Relaxed structures: SnAt2

A second layer was laid on a sheet of SnAt2, in different stackings. The atoms and the in-plane lattice relaxed, and the threefold axis kept the layers from sliding.

A sheet of SnAt2, relaxed in r2SCAN+rVV10 (our DFT code):
3
Lattice="2.2677 3.9277 0 -4.5353 0 0 0 0 16.9694" pbc="T T F"
At 0 2.618 6.537
Sn -2.268 1.309 8.485
At 0 0 10.432

A sheet of SnAt2, relaxed in rVV10 (our DFT code):
3
Lattice="2.2919 3.9697 0 -4.5838 0 0 0 0 16.9694" pbc="T T F"
At 0 2.646 6.493
Sn -2.292 1.323 8.485
At 0 0 10.476

A sheet of SnAt2, relaxed in LDA (CP2K):
3
Lattice="2.2331 3.8679 0 -4.4662 0 0 0 0 16.9694" pbc="T T F"
At 0 2.579 6.557
Sn -2.233 1.289 8.485
At 0 0 10.413

A sheet of SnAt2, two layers, parallel, At over At, relaxed in r2SCAN+rVV10 (our DFT code):
6
Lattice="2.2615 3.917 0 -4.523 0 0 0 0 24.4066" pbc="T T F"
At -2.262 1.306 6.239
Sn 0 0 8.192
At 0 2.611 10.149
At 0 2.611 14.258
Sn -2.262 1.306 16.215
At 0 0 18.167

A sheet of SnAt2, two layers, parallel, At over At, relaxed in rVV10 (our DFT code):
6
Lattice="2.2839 3.9558 0 -4.5677 0 0 0 0 24.4066" pbc="T T F"
At -2.284 1.319 6.21
Sn 0 0 8.205
At 0 2.637 10.217
At 0 2.637 14.19
Sn -2.284 1.319 16.201
At 0 0 18.196

A sheet of SnAt2, two layers, parallel, At over At, relaxed in LDA (CP2K):
6
Lattice="2.2306 3.8636 0 -4.4613 0 0 0 0 24.4066" pbc="T T F"
At -2.231 1.288 6.343
Sn 0 0 8.273
At 0 2.576 10.21
At 0 2.576 14.197
Sn -2.231 1.288 16.134
At 0 0 18.064

A sheet of SnAt2, two layers, parallel, At over Sn, relaxed in r2SCAN+rVV10 (our DFT code):
6
Lattice="2.2666 3.9258 0 -4.5332 0 0 0 0 23.7066" pbc="T T F"
At -2.267 1.309 6.262
Sn 0 0 8.208
At 0 2.617 10.159
At 0 0 13.547
Sn 0 2.617 15.499
At -2.267 1.309 17.445

A sheet of SnAt2, two layers, parallel, At over Sn, relaxed in rVV10 (our DFT code):
6
Lattice="2.2939 3.9732 0 -4.5879 0 0 0 0 23.7066" pbc="T T F"
At -2.294 1.324 6.241
Sn 0 0 8.225
At 0 2.649 10.225
At 0 0 13.482
Sn 0 2.649 15.482
At -2.294 1.324 17.466

A sheet of SnAt2, two layers, parallel, At over Sn, relaxed in LDA (CP2K):
6
Lattice="2.2359 3.8726 0 -4.4717 0 0 0 0 23.7066" pbc="T T F"
At -2.236 1.291 6.375
Sn 0 0 8.298
At 0 2.582 10.233
At 0 0 13.474
Sn 0 2.582 15.408
At -2.236 1.291 17.331

A sheet of SnAt2, two layers, turned 180°, At over At, relaxed in r2SCAN+rVV10 (our DFT code):
6
Lattice="2.2621 3.9181 0 -4.5242 0 0 0 0 24.4066" pbc="T T F"
At -2.262 1.306 6.234
Sn 0 0 8.185
At 0 2.612 10.142
At 0 2.612 14.265
Sn 0 0 16.222
At -2.262 1.306 18.173

A sheet of SnAt2, two layers, turned 180°, At over At, relaxed in rVV10 (our DFT code):
6
Lattice="2.2849 3.9576 0 -4.5699 0 0 0 0 24.4066" pbc="T T F"
At -2.285 1.319 6.207
Sn 0 0 8.199
At 0 2.638 10.21
At 0 2.638 14.197
Sn 0 0 16.207
At -2.285 1.319 18.2

A sheet of SnAt2, two layers, turned 180°, At over At, relaxed in LDA (CP2K):
6
Lattice="2.2315 3.865 0 -4.463 0 0 0 0 24.4066" pbc="T T F"
At -2.231 1.288 6.336
Sn 0 0 8.264
At 0 2.577 10.2
At 0 2.577 14.207
Sn 0 0 16.143
At -2.231 1.288 18.071

A sheet of SnAt2, two layers, turned 180°, At over Sn, relaxed in r2SCAN+rVV10 (our DFT code):
6
Lattice="2.2663 3.9254 0 -4.5326 0 0 0 0 23.7066" pbc="T T F"
At -2.266 1.308 6.283
Sn 0 0 8.23
At 0 2.617 10.182
At 0 0 13.525
Sn -2.266 1.308 15.476
At 0 2.617 17.423

A sheet of SnAt2, two layers, turned 180°, At over Sn, relaxed in rVV10 (our DFT code):
6
Lattice="2.2944 3.974 0 -4.5887 0 0 0 0 23.7066" pbc="T T F"
At -2.294 1.325 6.268
Sn 0 0 8.252
At 0 2.649 10.251
At 0 0 13.456
Sn -2.294 1.325 15.454
At 0 2.649 17.439

A sheet of SnAt2, two layers, turned 180°, At over Sn, relaxed in LDA (CP2K):
6
Lattice="2.236 3.8729 0 -4.472 0 0 0 0 23.7066" pbc="T T F"
At -2.236 1.291 6.409
Sn 0 0 8.334
At 0 2.582 10.266
At 0 0 13.439
Sn -2.236 1.291 15.373
At 0 2.582 17.298
